Relaxed structures from a DFT study of these cases:
- a 2-atom Au cluster on bare α-Al2O3(0001)
- a single Au adatom on bare α-Al2O3(0001)
- a 3-atom Au cluster on bare α-Al2O3(0001)
- a 4-atom Au cluster on bare α-Al2O3(0001)
- a 5-atom Au cluster on bare α-Al2O3(0001)
- a 6-atom Au cluster on bare α-Al2O3(0001)

They can include metastable forms and reference structures, such as a clean host or a free molecule. Learned potentials proposed many of the starting structures, and made any amorphous part.

A slab (Al56Au2O84), relaxed in rev-vdW-DF2 with the first 35 atoms held:
142
Lattice="12.5758 0 0 -6.2879 10.891 0 0 0 25.3" pbc="T T F"
Al 0.001 0 2
Al 8.085 1.556 2
Al 3.594 3.112 2
Al -0.897 4.668 2
Al 7.187 6.224 2
Al 2.696 7.78 2
Al -1.796 9.336 2
O 11.002 0.59 2.137
O 1.299 1.069 2.137
O 3.871 1.453 2.137
O 6.511 2.146 2.137
O 9.383 2.625 2.137
O -0.621 3.009 2.137
O 2.019 3.702 2.137
O 4.892 4.181 2.137
O 7.464 4.565 2.137
O -2.472 5.258 2.137
O 0.401 5.737 2.137
O 2.972 6.121 2.137
O 5.612 6.814 2.137
O -4.091 7.293 2.137
O -1.519 7.677 2.137
O 1.121 8.369 2.137
O 3.994 8.848 2.137
O 6.565 9.233 2.137
O -3.37 9.925 2.137
O -0.498 10.404 2.137
O 2.074 10.789 2.137
Al 5.39 1.038 3.002
Al 0.899 2.593 3.002
Al 8.984 4.149 3.002
Al 4.492 5.705 3.002
Al 0.001 7.261 3.002
Al -4.49 8.817 3.002
Al 3.594 10.373 3.002
Al 2.696 0.519 3.304
Al 10.779 2.075 3.302
Al 6.29 3.631 3.304
Al 1.798 5.187 3.303
Al -2.695 6.743 3.303
Al 5.39 8.297 3.303
Al 0.899 9.854 3.303
O 4.275 0.064 4.301
O 6.793 0.558 4.3
O 9.597 0.932 4.298
O -0.216 1.619 4.303
O 2.3 2.115 4.302
O 5.105 2.491 4.3
O 7.869 3.176 4.3
O 10.386 3.67 4.299
O 0.612 4.046 4.301
O 3.374 4.73 4.302
O 5.891 5.228 4.297
O 8.7 5.603 4.301
O -1.115 6.289 4.298
O 1.402 6.782 4.301
O 4.205 7.158 4.3
O 6.97 7.843 4.301
O -3.089 8.339 4.301
O -0.285 8.715 4.301
O 2.478 9.397 4.3
O 4.996 9.892 4.3
O -4.776 10.271 4.301
Al 8.088 1.557 5.197
Al 3.596 3.112 5.201
Al -0.902 4.672 5.187
Al 7.186 6.221 5.198
Al 2.695 7.778 5.201
Al -1.795 9.336 5.202
Al -6.286 10.887 5.198
Al 5.394 1.039 5.618
Al 0.9 2.594 5.612
Al 8.979 4.153 5.633
Al 4.492 5.707 5.617
Al 0.001 7.266 5.618
Al -4.489 8.815 5.619
Al 3.59 10.367 5.614
O 8.374 0.105 6.516
O 11.178 0.475 6.507
O 1.117 0.978 6.522
O 3.88 1.661 6.513
O 6.689 2.04 6.513
O 9.208 2.522 6.503
O -0.619 3.215 6.518
O 2.188 3.591 6.522
O 4.709 4.087 6.516
O 7.46 4.78 6.501
O -2.288 5.146 6.514
O 0.222 5.641 6.51
O 2.979 6.327 6.516
O 5.783 6.707 6.515
O 8.305 7.196 6.516
O -1.511 7.88 6.519
O 1.296 8.262 6.516
O 3.812 8.752 6.516
O 6.574 9.441 6.516
O -3.196 9.816 6.517
O -0.678 10.309 6.516
Al 2.702 0.518 7.519
Al 10.775 2.057 7.472
Al 6.298 3.637 7.514
Al 1.8 5.19 7.519
Al -2.7 6.735 7.525
Al 5.39 8.298 7.519
Al 0.901 9.86 7.519
Al 0.003 0 7.805
Al 8.089 1.573 7.801
Al 3.602 3.113 7.803
Al -0.893 4.688 7.776
Al 7.189 6.221 7.798
Al 2.694 7.783 7.804
Al -1.794 9.333 7.804
O 6.977 0.454 8.684
O 9.615 1.155 8.678
O -0.411 1.537 8.675
O 2.488 2 8.687
O 5.121 2.703 8.684
O 7.689 3.095 8.669
O -2.044 3.572 8.67
O 0.608 4.256 8.682
O 3.188 4.634 8.686
O 6.072 5.116 8.689
O 8.703 5.806 8.682
O -1.301 6.186 8.69
O 1.575 6.67 8.685
O 4.213 7.37 8.687
O 6.783 7.747 8.682
O -2.911 8.224 8.688
O -0.274 8.926 8.689
O 2.292 9.305 8.688
O 5.17 9.787 8.686
O -4.767 10.482 8.689
O -2.193 10.858 8.685
Al 0.91 2.594 8.821
Al 5.396 1.04 8.861
Al 4.492 5.707 8.857
Al -0.002 7.263 8.87
Al -4.49 8.817 8.86
Al 3.591 10.378 8.863
Al 8.93 4.175 9.107
Au 10.521 3.363 10.849
Au 10.142 3.324 13.309

A slab (Al56Au3O84, net moment 1 μB), relaxed in r2SCAN+rVV10 with the first 35 atoms held:
143
Lattice="12.5758 0 0 -6.2879 10.891 0 0 0 25.3" pbc="T T F"
Al 0.001 0 2
Al 8.085 1.556 2
Al 3.594 3.112 2
Al -0.897 4.668 2
Al 7.187 6.224 2
Al 2.696 7.78 2
Al -1.796 9.336 2
O 11.002 0.59 2.137
O 1.299 1.069 2.137
O 3.871 1.453 2.137
O 6.511 2.146 2.137
O 9.383 2.625 2.137
O -0.621 3.009 2.137
O 2.019 3.702 2.137
O 4.892 4.181 2.137
O 7.464 4.565 2.137
O -2.472 5.258 2.137
O 0.401 5.737 2.137
O 2.972 6.121 2.137
O 5.612 6.814 2.137
O -4.091 7.293 2.137
O -1.519 7.677 2.137
O 1.121 8.369 2.137
O 3.994 8.848 2.137
O 6.565 9.233 2.137
O -3.37 9.925 2.137
O -0.498 10.404 2.137
O 2.074 10.789 2.137
Al 5.39 1.038 3.002
Al 0.899 2.593 3.002
Al 8.984 4.149 3.002
Al 4.492 5.705 3.002
Al 0.001 7.261 3.002
Al -4.49 8.817 3.002
Al 3.594 10.373 3.002
Al 2.694 0.518 3.284
Al 10.782 2.068 3.282
Al 6.284 3.629 3.281
Al 1.8 5.187 3.284
Al -2.69 6.748 3.276
Al 5.389 8.303 3.282
Al 0.898 9.852 3.282
O 4.28 0.067 4.271
O 6.789 0.559 4.279
O 9.587 0.951 4.297
O -0.214 1.619 4.282
O 2.301 2.115 4.286
O 5.106 2.49 4.284
O 7.872 3.172 4.292
O 10.388 3.677 4.281
O 0.622 4.04 4.276
O 3.388 4.729 4.287
O 5.912 5.22 4.301
O 8.686 5.592 4.28
O -1.119 6.271 4.284
O 1.403 6.779 4.284
O 4.209 7.152 4.287
O 6.964 7.851 4.27
O -3.096 8.338 4.266
O -0.286 8.71 4.269
O 2.484 9.405 4.279
O 4.986 9.904 4.277
O -4.783 10.274 4.278
Al 12.57 -0.001 5.184
Al 8.061 1.542 5.195
Al 3.597 3.107 5.185
Al -0.867 4.656 5.173
Al 7.184 6.261 5.167
Al 2.698 7.786 5.18
Al -1.801 9.337 5.156
Al 8.989 4.145 5.498
Al 5.381 1.029 5.591
Al 0.909 2.58 5.592
Al 4.491 5.697 5.595
Al 0.013 7.263 5.603
Al -4.496 8.841 5.606
Al 3.595 10.377 5.592
O 8.285 7.175 6.426
O -1.522 7.887 6.418
O -3.179 9.827 6.44
O 8.373 0.119 6.486
O 11.173 0.485 6.486
O 1.117 0.964 6.487
O 3.878 1.657 6.484
O 6.678 2.019 6.478
O 9.2 2.605 6.54
O -0.603 3.214 6.468
O 2.194 3.589 6.486
O 4.719 4.08 6.492
O -2.349 5.129 6.505
O 0.19 5.627 6.477
O 2.979 6.322 6.484
O 5.806 6.683 6.475
O 1.315 8.261 6.454
O 3.815 8.756 6.482
O 6.557 9.45 6.459
O -0.677 10.299 6.467
O 7.575 4.726 6.591
Al -2.702 6.8 7.344
Al 2.69 0.483 7.491
Al 10.804 2.063 7.514
Al 6.269 3.601 7.532
Al 1.785 5.198 7.496
Al 5.404 8.307 7.485
Al 0.883 9.82 7.479
Al -1.795 9.326 7.731
Al 8.061 1.525 7.804
Al 3.58 3.102 7.764
Al -0.878 4.656 7.765
Al 7.179 6.261 7.784
Al 2.677 7.77 7.761
Al -6.265 10.865 7.774
Al 8.956 4.108 8.155
O -2.979 8.232 8.501
O 6.942 0.414 8.639
O 9.605 1.124 8.625
O -0.386 1.51 8.639
O 2.473 1.986 8.634
O 5.091 2.679 8.648
O 7.673 3.064 8.615
O -2.035 3.578 8.582
O 0.623 4.244 8.645
O 3.188 4.633 8.632
O 6.066 5.126 8.631
O 8.749 5.798 8.617
O -1.276 6.229 8.587
O 1.538 6.679 8.617
O 4.214 7.361 8.617
O 6.813 7.781 8.599
O -0.287 8.867 8.576
O 2.288 9.294 8.63
O 5.17 9.778 8.636
O -4.757 10.427 8.627
O -2.199 10.832 8.629
Al 5.374 1.019 8.795
Al 0.905 2.583 8.792
Al 4.486 5.703 8.779
Al 3.593 10.358 8.764
Al -4.488 8.808 9.144
Al 0.024 7.284 9.157
Au -2.628 6.519 10.372
Au -0.521 7.288 11.606
Au -4.232 8.15 11.566

A slab (Al56Au3O84, net moment 1 μB), relaxed in r2SCAN+rVV10 with the first 35 atoms held:
143
Lattice="12.5758 0 0 -6.2879 10.891 0 0 0 25.3" pbc="T T F"
Al 0.001 0 2
Al 8.085 1.556 2
Al 3.594 3.112 2
Al -0.897 4.668 2
Al 7.187 6.224 2
Al 2.696 7.78 2
Al -1.796 9.336 2
O 11.002 0.59 2.137
O 1.299 1.069 2.137
O 3.871 1.453 2.137
O 6.511 2.146 2.137
O 9.383 2.625 2.137
O -0.621 3.009 2.137
O 2.019 3.702 2.137
O 4.892 4.181 2.137
O 7.464 4.565 2.137
O -2.472 5.258 2.137
O 0.401 5.737 2.137
O 2.972 6.121 2.137
O 5.612 6.814 2.137
O -4.091 7.293 2.137
O -1.519 7.677 2.137
O 1.121 8.369 2.137
O 3.994 8.848 2.137
O 6.565 9.233 2.137
O -3.37 9.925 2.137
O -0.498 10.404 2.137
O 2.074 10.789 2.137
Al 5.39 1.038 3.002
Al 0.899 2.593 3.002
Al 8.984 4.149 3.002
Al 4.492 5.705 3.002
Al 0.001 7.261 3.002
Al -4.49 8.817 3.002
Al 3.594 10.373 3.002
Al 2.696 0.517 3.282
Al 10.78 2.076 3.281
Al 6.29 3.63 3.281
Al 1.795 5.185 3.282
Al -2.694 6.744 3.282
Al 5.394 8.299 3.279
Al 0.897 9.855 3.282
O 4.283 0.068 4.276
O 6.793 0.562 4.282
O 9.592 0.933 4.282
O -0.217 1.618 4.28
O 2.298 2.117 4.281
O 5.102 2.493 4.284
O 7.87 3.174 4.279
O 10.385 3.671 4.282
O 0.611 4.045 4.283
O 3.378 4.733 4.289
O 5.892 5.23 4.28
O 8.7 5.595 4.273
O -1.109 6.286 4.283
O 1.405 6.779 4.29
O 4.2 7.155 4.286
O 6.969 7.839 4.275
O -3.086 8.339 4.277
O -0.285 8.711 4.284
O 2.48 9.399 4.284
O 4.987 9.897 4.277
O -4.776 10.271 4.272
Al 8.084 1.56 5.176
Al 3.589 3.107 5.178
Al -0.899 4.667 5.178
Al 7.199 6.223 5.164
Al 2.692 7.783 5.171
Al -1.797 9.341 5.179
Al -6.284 10.889 5.166
Al 5.388 1.036 5.584
Al 0.896 2.59 5.585
Al 8.986 4.151 5.584
Al 4.494 5.699 5.571
Al -0.008 7.261 5.587
Al -4.477 8.817 5.604
Al 3.592 10.38 5.576
O 8.294 7.178 6.449
O 6.564 9.457 6.428
O 8.377 0.1 6.486
O 11.166 0.474 6.483
O 1.112 0.971 6.472
O 3.879 1.661 6.478
O 6.685 2.033 6.476
O 9.196 2.529 6.474
O -0.613 3.216 6.477
O 2.19 3.587 6.477
O 4.705 4.096 6.49
O 7.471 4.771 6.469
O -2.299 5.146 6.48
O 0.218 5.643 6.483
O 3.009 6.327 6.521
O 5.772 6.702 6.471
O -1.513 7.883 6.48
O 1.3 8.253 6.478
O 3.81 8.746 6.48
O -3.177 9.821 6.452
O -0.678 10.312 6.478
Al 5.434 8.322 7.379
Al 2.687 0.488 7.482
Al 10.781 2.075 7.475
Al 6.294 3.631 7.471
Al 1.785 5.175 7.486
Al -2.713 6.763 7.487
Al 0.883 9.857 7.477
Al 7.201 6.239 7.743
Al 8.082 1.562 7.757
Al 3.582 3.089 7.758
Al -0.908 4.673 7.759
Al 2.678 7.786 7.754
Al -1.827 9.328 7.766
Al -6.266 10.88 7.751
O 6.801 7.789 8.546
O 6.965 0.449 8.623
O 9.601 1.155 8.626
O -0.403 1.509 8.622
O 2.461 1.987 8.621
O 5.112 2.697 8.619
O 7.683 3.085 8.62
O -2.022 3.56 8.623
O 0.611 4.245 8.625
O 3.173 4.614 8.63
O 6.08 5.125 8.608
O 8.7 5.811 8.627
O -1.305 6.196 8.627
O 1.575 6.674 8.631
O -2.966 8.238 8.604
O -0.286 8.918 8.62
O 2.299 9.3 8.626
O 5.156 9.766 8.592
O -4.763 10.427 8.586
O -2.197 10.86 8.627
Al 4.488 5.658 8.692
O 4.233 7.359 8.659
Al 3.585 10.389 8.725
Al 5.388 1.037 8.766
Al 0.89 2.584 8.773
Al 8.981 4.153 8.773
Al -0.006 7.262 8.775
Al -4.498 8.817 9.152
Au 5.148 7.939 10.596
Au 7.509 8.706 11.589
Au 5.343 8.176 13.117

A slab (Al56Au3O84, net moment 1 μB), relaxed in r2SCAN+rVV10 with the first 35 atoms held:
143
Lattice="12.5758 0 0 -6.2879 10.891 0 0 0 25.3" pbc="T T F"
Al 0.001 0 2
Al 8.085 1.556 2
Al 3.594 3.112 2
Al -0.897 4.668 2
Al 7.187 6.224 2
Al 2.696 7.78 2
Al -1.796 9.336 2
O 11.002 0.59 2.137
O 1.299 1.069 2.137
O 3.871 1.453 2.137
O 6.511 2.146 2.137
O 9.383 2.625 2.137
O -0.621 3.009 2.137
O 2.019 3.702 2.137
O 4.892 4.181 2.137
O 7.464 4.565 2.137
O -2.472 5.258 2.137
O 0.401 5.737 2.137
O 2.972 6.121 2.137
O 5.612 6.814 2.137
O -4.091 7.293 2.137
O -1.519 7.677 2.137
O 1.121 8.369 2.137
O 3.994 8.848 2.137
O 6.565 9.233 2.137
O -3.37 9.925 2.137
O -0.498 10.404 2.137
O 2.074 10.789 2.137
Al 5.39 1.038 3.002
Al 0.899 2.593 3.002
Al 8.984 4.149 3.002
Al 4.492 5.705 3.002
Al 0.001 7.261 3.002
Al -4.49 8.817 3.002
Al 3.594 10.373 3.002
Al 2.688 0.52 3.278
Al 10.782 2.075 3.285
Al 6.293 3.636 3.285
Al 1.796 5.189 3.286
Al -2.697 6.739 3.284
Al 5.392 8.297 3.286
Al 0.903 9.851 3.284
O 4.29 0.058 4.28
O 6.793 0.564 4.292
O 9.597 0.933 4.279
O -0.213 1.621 4.27
O 2.317 2.119 4.284
O 5.098 2.49 4.282
O 7.858 3.159 4.298
O 10.378 3.673 4.28
O 0.615 4.049 4.285
O 3.377 4.74 4.277
O 5.893 5.228 4.283
O 8.692 5.59 4.277
O -1.111 6.292 4.287
O 1.4 6.794 4.287
O 4.204 7.16 4.286
O 6.97 7.836 4.279
O -3.093 8.328 4.271
O -0.29 8.735 4.301
O 2.479 9.398 4.282
O 4.99 9.897 4.272
O -4.773 10.265 4.268
Al 8.11 1.543 5.196
Al 3.59 3.143 5.174
Al -0.904 4.668 5.181
Al 7.191 6.219 5.185
Al 2.699 7.786 5.186
Al -1.827 9.313 5.167
Al -6.286 10.888 5.156
Al 5.393 1.044 5.499
Al 0.892 2.604 5.605
Al 8.98 4.15 5.594
Al 4.497 5.721 5.594
Al 0.009 7.264 5.597
Al -4.51 8.8 5.609
Al 3.606 10.369 5.592
O 1.119 0.962 6.419
O 6.553 9.447 6.441
O -3.168 9.812 6.426
O 8.388 0.106 6.479
O 11.182 0.486 6.469
O 3.919 1.625 6.503
O 6.62 1.998 6.541
O 9.187 2.525 6.488
O -0.625 3.231 6.455
O 2.219 3.577 6.478
O 4.705 4.095 6.471
O 7.47 4.766 6.488
O -2.303 5.149 6.484
O 0.223 5.644 6.487
O 2.982 6.329 6.489
O 5.792 6.707 6.49
O 8.303 7.177 6.459
O -1.5 7.91 6.478
O 1.295 8.27 6.495
O 3.815 8.755 6.487
O -0.693 10.421 6.594
Al 2.651 0.484 7.346
Al 10.817 2.078 7.48
Al 6.287 3.658 7.513
Al 1.793 5.171 7.499
Al -2.708 6.75 7.486
Al 5.425 8.312 7.493
Al 0.934 9.852 7.532
Al 0.011 0.006 7.732
Al 8.125 1.551 7.804
Al 3.594 3.136 7.765
Al -0.88 4.657 7.763
Al 7.2 6.257 7.775
Al 2.712 7.773 7.767
Al -1.825 9.309 7.783
Al 5.442 1.035 8.161
O -4.74 10.417 8.502
O 4.08 0.011 8.619
O 6.987 0.445 8.618
O 9.646 1.137 8.641
O -0.349 1.54 8.579
O 2.429 2.006 8.588
O 5.107 2.672 8.582
O 7.7 3.089 8.626
O -2.005 3.557 8.632
O 0.633 4.217 8.621
O 3.201 4.641 8.646
O 6.074 5.135 8.64
O 8.711 5.812 8.637
O -1.293 6.192 8.62
O 1.581 6.67 8.635
O 4.232 7.372 8.637
O 6.824 7.782 8.63
O -2.957 8.233 8.602
O -0.286 8.914 8.631
O 2.323 9.294 8.649
O 5.195 9.795 8.631
Al 8.997 4.156 8.77
Al 4.499 5.715 8.794
Al 0.005 7.258 8.785
Al 3.619 10.369 8.798
Al -4.485 8.824 9.148
Al 0.865 2.603 9.16
Au 2.854 0.689 10.371
Au 1.129 2.128 11.602
Au -4.057 9.377 11.566

A slab (Al56Au3O84, net moment 1 μB), relaxed in r2SCAN+rVV10 with the first 35 atoms held:
143
Lattice="12.5758 0 0 -6.2879 10.891 0 0 0 25.3" pbc="T T F"
Al 0.001 0 2
Al 8.085 1.556 2
Al 3.594 3.112 2
Al -0.897 4.668 2
Al 7.187 6.224 2
Al 2.696 7.78 2
Al -1.796 9.336 2
O 11.002 0.59 2.137
O 1.299 1.069 2.137
O 3.871 1.453 2.137
O 6.511 2.146 2.137
O 9.383 2.625 2.137
O -0.621 3.009 2.137
O 2.019 3.702 2.137
O 4.892 4.181 2.137
O 7.464 4.565 2.137
O -2.472 5.258 2.137
O 0.401 5.737 2.137
O 2.972 6.121 2.137
O 5.612 6.814 2.137
O -4.091 7.293 2.137
O -1.519 7.677 2.137
O 1.121 8.369 2.137
O 3.994 8.848 2.137
O 6.565 9.233 2.137
O -3.37 9.925 2.137
O -0.498 10.404 2.137
O 2.074 10.789 2.137
Al 5.39 1.038 3.002
Al 0.899 2.593 3.002
Al 8.984 4.149 3.002
Al 4.492 5.705 3.002
Al 0.001 7.261 3.002
Al -4.49 8.817 3.002
Al 3.594 10.373 3.002
Al 2.699 0.525 3.281
Al 10.78 2.079 3.285
Al 6.288 3.63 3.285
Al 1.796 5.185 3.287
Al -2.691 6.737 3.285
Al 5.385 8.297 3.283
Al 0.901 9.853 3.285
O 4.268 0.046 4.295
O 6.79 0.558 4.284
O 9.598 0.93 4.283
O -0.218 1.624 4.273
O 2.3 2.112 4.275
O 5.1 2.484 4.278
O 7.868 3.178 4.284
O 10.375 3.681 4.276
O 0.61 4.048 4.277
O 3.382 4.733 4.275
O 5.89 5.225 4.277
O 8.687 5.62 4.297
O -1.114 6.287 4.28
O 1.404 6.785 4.283
O 4.206 7.158 4.28
O 6.975 7.839 4.288
O -3.087 8.346 4.286
O -0.279 8.712 4.279
O 2.489 9.396 4.283
O 5.014 9.89 4.296
O -4.785 10.262 4.277
Al 0.004 0.033 5.17
Al 8.088 1.558 5.178
Al 3.588 3.115 5.172
Al -0.9 4.667 5.18
Al 7.159 6.211 5.192
Al 2.7 7.776 5.181
Al -1.769 9.319 5.188
Al -4.49 8.818 5.497
Al 5.389 1.038 5.585
Al 0.898 2.607 5.618
Al 8.986 4.155 5.594
Al 4.481 5.698 5.592
Al 0.01 7.251 5.592
Al 3.596 10.366 5.593
O 1.11 0.949 6.444
O 2.213 3.602 6.448
O 8.371 0.102 6.478
O 11.192 0.466 6.47
O 3.877 1.657 6.464
O 6.683 2.032 6.476
O 9.2 2.53 6.479
O -0.634 3.226 6.45
O 4.708 4.081 6.476
O 7.472 4.789 6.483
O -2.301 5.154 6.483
O 0.217 5.638 6.478
O 2.978 6.327 6.483
O 5.78 6.689 6.474
O 8.301 7.277 6.542
O -1.498 7.888 6.471
O 1.299 8.26 6.48
O 3.819 8.749 6.487
O -3.269 9.787 6.537
O -0.703 10.305 6.486
O 6.656 9.4 6.562
Al 2.69 0.573 7.45
Al 10.802 2.088 7.486
Al 6.273 3.622 7.478
Al 1.786 5.161 7.488
Al -2.663 6.726 7.514
Al 5.374 8.276 7.522
Al 0.901 9.851 7.481
Al -0.019 0.044 7.762
Al 8.089 1.555 7.755
Al 3.563 3.114 7.758
Al -0.876 4.642 7.766
Al 7.165 6.2 7.802
Al 2.687 7.771 7.762
Al -1.788 9.327 7.796
Al -4.495 8.76 8.13
O 6.96 0.448 8.62
O 9.611 1.139 8.62
O -0.366 1.563 8.595
O 2.417 2.013 8.572
O 5.093 2.69 8.618
O 7.679 3.076 8.621
O -2.018 3.556 8.631
O 0.634 4.211 8.6
O 3.187 4.631 8.634
O 6.046 5.095 8.642
O 8.706 5.789 8.621
O -1.28 6.173 8.637
O 1.573 6.663 8.63
O 4.198 7.355 8.645
O 6.778 7.743 8.603
O -2.927 8.221 8.592
O -0.266 8.912 8.639
O 2.298 9.303 8.627
O 5.167 9.799 8.623
O -4.761 10.438 8.614
O -2.208 10.874 8.618
Al 5.386 1.04 8.787
Al 8.984 4.136 8.788
Al 4.478 5.698 8.807
Al 0.004 7.251 8.806
Al 3.592 10.374 8.799
Al 0.896 2.605 9.176
Au 1.694 0.023 10.662
Au 0.991 2.434 11.649
Au 1.915 0.407 13.154

A slab (Al56Au3O84, net moment 1 μB), relaxed in r2SCAN+rVV10 with the first 35 atoms held:
143
Lattice="12.5758 0 0 -6.2879 10.891 0 0 0 25.3" pbc="T T F"
Al 0.001 0 2
Al 8.085 1.556 2
Al 3.594 3.112 2
Al -0.897 4.668 2
Al 7.187 6.224 2
Al 2.696 7.78 2
Al -1.796 9.336 2
O 11.002 0.59 2.137
O 1.299 1.069 2.137
O 3.871 1.453 2.137
O 6.511 2.146 2.137
O 9.383 2.625 2.137
O -0.621 3.009 2.137
O 2.019 3.702 2.137
O 4.892 4.181 2.137
O 7.464 4.565 2.137
O -2.472 5.258 2.137
O 0.401 5.737 2.137
O 2.972 6.121 2.137
O 5.612 6.814 2.137
O -4.091 7.293 2.137
O -1.519 7.677 2.137
O 1.121 8.369 2.137
O 3.994 8.848 2.137
O 6.565 9.233 2.137
O -3.37 9.925 2.137
O -0.498 10.404 2.137
O 2.074 10.789 2.137
Al 5.39 1.038 3.002
Al 0.899 2.593 3.002
Al 8.984 4.149 3.002
Al 4.492 5.705 3.002
Al 0.001 7.261 3.002
Al -4.49 8.817 3.002
Al 3.594 10.373 3.002
Al 2.695 0.519 3.284
Al 10.781 2.075 3.285
Al 6.289 3.631 3.283
Al 1.796 5.187 3.284
Al -2.692 6.742 3.285
Al 5.392 8.299 3.284
Al 0.898 9.853 3.282
O 4.275 0.062 4.279
O 6.792 0.563 4.28
O 9.595 0.934 4.284
O -0.213 1.617 4.281
O 2.302 2.116 4.282
O 5.102 2.49 4.283
O 7.87 3.174 4.283
O 10.385 3.672 4.284
O 0.613 4.04 4.277
O 3.381 4.729 4.282
O 5.894 5.229 4.284
O 8.694 5.6 4.283
O -1.113 6.285 4.279
O 1.403 6.784 4.277
O 4.206 7.158 4.281
O 6.97 7.841 4.284
O -3.096 8.341 4.276
O -0.286 8.714 4.279
O 2.486 9.402 4.275
O 4.996 9.895 4.285
O -4.78 10.269 4.282
Al 0.001 0.002 5.176
Al 8.086 1.556 5.173
Al 3.591 3.113 5.179
Al -0.892 4.669 5.176
Al 7.189 6.224 5.179
Al 2.694 7.784 5.155
Al -1.801 9.329 5.169
Al 5.385 1.043 5.576
Al 0.901 2.594 5.583
Al 8.987 4.15 5.584
Al 4.494 5.703 5.583
Al -0.002 7.257 5.609
Al -4.491 8.816 5.585
Al 3.6 10.373 5.594
O 1.321 8.276 6.447
O 8.369 0.098 6.477
O 11.181 0.479 6.48
O 1.118 0.975 6.48
O 3.884 1.659 6.48
O 6.683 2.026 6.484
O 9.2 2.526 6.48
O -0.605 3.211 6.481
O 2.192 3.588 6.483
O 4.709 4.086 6.481
O 7.476 4.769 6.482
O -2.298 5.144 6.48
O 0.219 5.623 6.455
O 2.982 6.324 6.47
O 5.782 6.7 6.484
O 8.3 7.2 6.484
O -1.525 7.893 6.453
O 3.805 8.756 6.491
O 6.574 9.438 6.483
O -3.2 9.81 6.48
O -0.687 10.314 6.462
Al 0.868 9.847 7.402
Al 2.704 0.512 7.478
Al 10.789 2.08 7.471
Al 6.29 3.629 7.48
Al 1.78 5.196 7.481
Al -2.673 6.745 7.482
Al 5.387 8.299 7.481
Al 2.687 7.746 7.714
Al 0.009 0.001 7.753
Al 8.09 1.547 7.755
Al 3.593 3.116 7.761
Al -0.888 4.688 7.76
Al 7.193 6.224 7.762
Al -1.782 9.31 7.755
O 6.972 0.422 8.617
O 9.608 1.144 8.628
O -0.398 1.519 8.628
O 2.478 2 8.624
O 5.116 2.691 8.624
O 7.69 3.073 8.623
O -2.009 3.563 8.618
O 0.624 4.253 8.63
O 3.191 4.644 8.622
O 6.066 5.117 8.626
O 8.713 5.807 8.625
O -1.271 6.215 8.602
O 1.542 6.696 8.586
O 4.198 7.369 8.625
O 6.785 7.747 8.626
O -2.908 8.224 8.632
O -0.24 8.88 8.566
O 2.331 9.321 8.619
O 5.184 9.783 8.637
O -4.761 10.473 8.623
O -2.18 10.844 8.617
Al 5.397 1.032 8.748
Al 0.901 2.593 8.749
Al 8.989 4.147 8.751
Al 4.491 5.71 8.765
Al -4.485 8.813 8.752
Al 3.648 10.409 8.904
Al -0.003 7.254 9.112
Au 1.816 9.212 10.65
Au 0.029 7.362 11.634
Au 1.34 9.145 13.123
